Relaxed structures: W(110) on Ti2N(110) (anti-rutile structure)

The metal film is strained to fit the substrate, and the learned potential PET-MAD placed it. DFT then relaxed the substrate's upper half and the film's two nearest planes, with the rest of the film rigid.

The substrate's slab alone (24 N and 48 Ti atoms), relaxed in r2SCAN+rVV10:
72
Lattice="-6.9649 3.0186 0 -6.9649 -9.0557 0 0 0 29.492" pbc="T T F"
Ti -10.447 -6.04 5.5
Ti -10.447 -3.021 5.5
Ti -3.482 -3.021 5.5
Ti -3.482 -0.002 5.5
N -6.966 -6.039 6.722
N -6.966 -3.02 6.722
N -6.966 -0.002 6.722
N -0.001 -0.002 6.722
Ti -8.343 -7.548 6.791
Ti -12.555 -4.53 6.793
N -10.449 -4.53 6.791
Ti -8.343 -4.529 6.791
Ti -5.59 -4.53 6.793
N -3.484 -4.53 6.791
Ti -8.343 -1.511 6.791
Ti -5.59 -1.511 6.793
N -3.484 -1.511 6.791
Ti -1.378 -1.511 6.791
Ti -5.59 1.507 6.793
N -3.484 1.507 6.791
Ti -10.448 -6.038 8.202
Ti -10.448 -3.02 8.202
Ti -3.483 -3.02 8.202
Ti -3.483 -0.001 8.202
Ti -6.966 -6.037 8.864
Ti -6.966 -3.019 8.864
Ti -6.966 0 8.864
Ti -0.001 0 8.864
Ti -9.032 -7.546 10.272
N -6.965 -7.546 10.272
N -10.447 -6.037 10.272
Ti -11.863 -4.528 10.272
Ti -9.032 -4.528 10.272
N -6.965 -4.528 10.272
Ti -4.898 -4.528 10.272
N -10.447 -3.019 10.272
N -3.482 -3.019 10.272
Ti -9.032 -1.509 10.272
N -6.965 -1.509 10.272
Ti -4.898 -1.509 10.272
Ti -2.067 -1.509 10.272
N -3.482 0 10.272
N -6.965 1.509 10.272
Ti -4.898 1.509 10.272
Ti -6.965 -6.037 11.679
Ti -6.965 -3.019 11.679
Ti -6.965 0 11.679
Ti 0 0 11.679
Ti -10.448 -6.038 12.34
Ti -10.448 -3.02 12.34
Ti -3.483 -3.02 12.34
Ti -3.483 -0.001 12.34
N -10.447 -4.53 13.75
N -10.447 -1.511 13.75
N -3.482 -1.511 13.75
N -3.482 1.507 13.75
Ti -8.342 -7.548 13.752
N -6.965 -6.039 13.821
Ti -12.553 -4.53 13.752
Ti -8.342 -4.529 13.752
Ti -5.588 -4.53 13.752
N -6.965 -3.02 13.821
Ti -8.342 -1.511 13.752
Ti -5.588 -1.511 13.752
Ti -1.377 -1.511 13.752
N -6.965 -0.002 13.821
Ti -5.588 1.507 13.752
N -6.965 3.017 13.821
Ti -10.447 -6.039 15.042
Ti -10.447 -3.021 15.042
Ti -3.483 -3.021 15.042
Ti -3.483 -0.002 15.042

The strained film alone (52 W atoms), relaxed in r2SCAN+rVV10:
52
Lattice="-6.9649 3.0186 0 -6.9649 -9.0557 0 0 0 29.492" pbc="T T F"
W -8.293 -7.542 17.256
W -10.972 -7.309 17.256
W -4.543 -5.452 17.256
W -7.222 -5.22 17.256
W -9.901 -4.987 17.256
W -12.58 -4.755 17.256
W -3.472 -3.13 17.256
W -6.151 -2.898 17.256
W -8.829 -2.665 17.256
W -2.4 -0.808 17.256
W -5.079 -0.576 17.256
W -7.758 -0.343 17.256
W -6.686 1.979 17.256
W -7.492 -8.814 19.503
W -6.421 -6.492 19.503
W -9.099 -6.26 19.503
W -11.778 -6.027 19.503
W -5.349 -4.17 19.503
W -8.028 -3.938 19.503
W -10.707 -3.705 19.503
W -4.277 -1.848 19.503
W -6.956 -1.616 19.503
W -9.635 -1.383 19.503
W -3.206 0.474 19.503
W -5.885 0.706 19.503
W -8.564 0.939 19.503
W -8.298 -7.538 21.81
W -10.977 -7.306 21.81
W -4.547 -5.448 21.81
W -7.226 -5.216 21.81
W -9.905 -4.984 21.81
W -12.584 -4.752 21.81
W -3.476 -3.126 21.81
W -6.155 -2.894 21.81
W -8.834 -2.662 21.81
W -2.404 -0.804 21.81
W -5.083 -0.572 21.81
W -7.762 -0.34 21.81
W -6.691 1.982 21.81
W -7.494 -8.815 24.045
W -6.423 -6.493 24.045
W -9.101 -6.261 24.045
W -11.78 -6.029 24.045
W -5.351 -4.171 24.045
W -8.03 -3.939 24.045
W -10.709 -3.707 24.045
W -1.601 -2.081 24.045
W -4.28 -1.849 24.045
W -6.958 -1.617 24.045
W -9.637 -1.385 24.045
W -3.208 0.473 24.045
W -5.887 0.705 24.045
